Relaxed surfaces of EuNiC2 (Amm2)

Miller indices refer to the conventional cell with roughly a = 3.9 Å, b = 4.5 Å, c = 6.1 Å. A slab's termination, or an adsorbate's site, needn't be the most stable one. Unless it was free, the lattice is the bulk crystal's, which may come from another functional.

A (111) slab (6 C, 3 Eu and 3 Ni atoms, net moment 21 μB), relaxed in RPBE with the first 5 atoms held:
12
Lattice="3.8426 0 0 1.0963 5.3633 0 0 0 22.0394" pbc="T T F"
C 2.977 0.938 6.88
Eu 1.1 2.6 7.296
C 3.831 0.051 7.353
Ni 2.961 4.949 7.791
C 3.021 3.542 9.157
Eu 3.828 0.056 10.041
C 3.829 2.851 9.978
Ni 1.876 2.445 10.452
C 1.992 1.129 11.899
C 2.749 0.292 12.658
Eu 3.822 2.895 12.732
Ni 0.766 0.005 12.884

A (111) slab (6 C, 3 Eu and 3 Ni atoms, net moment 21 μB), relaxed in RPBE with the first 7 atoms held:
12
Lattice="3.8426 0 0 1.0963 5.3633 0 0 0 22.0394" pbc="T T F"
Ni 1.861 5.343 6.65
Eu 3.82 2.859 6.849
C 2.746 0.262 6.892
C 1.989 1.079 7.675
Ni 1.89 2.385 9.157
Eu 0.009 0.004 9.476
C 3.827 2.799 9.596
C 3.028 3.506 10.413
Ni 2.967 4.925 11.763
C 3.837 0.03 12.193
Eu 1.109 2.58 12.255
C 2.984 0.919 12.664

A (111) slab with N added as an adsorbate (12 C, 6 Eu, 1 N and 6 Ni atoms, net moment 41 μB), relaxed in RPBE with the first 14 atoms held:
25
Lattice="-2.7463 5.3633 0 -4.9389 -5.3633 0 0 0 22.0394" pbc="T T F"
Ni -6.921 -0.021 6.65
Ni -3.078 -0.021 6.65
Eu -4.962 -2.504 6.849
Eu -3.865 2.859 6.849
C -4.939 0.262 6.892
C -1.097 0.262 6.892
C -5.696 1.079 7.675
C -1.854 1.079 7.675
Ni -3.049 -2.979 9.157
Ni -1.953 2.385 9.157
Eu -7.676 0.004 9.476
Eu -3.834 0.004 9.476
C -4.954 -2.564 9.596
C -3.858 2.799 9.596
C -5.765 -1.841 10.386
C -1.906 -1.841 10.401
Ni -1.977 -0.408 11.71
Ni -5.824 -0.418 11.752
C -3.912 -0.074 12.132
C -4.917 -5.308 12.191
Eu -3.848 -2.742 12.316
Eu -2.745 2.605 12.334
C -0.863 0.928 12.629
C -4.556 0.827 12.922
N -4.739 1.876 13.609
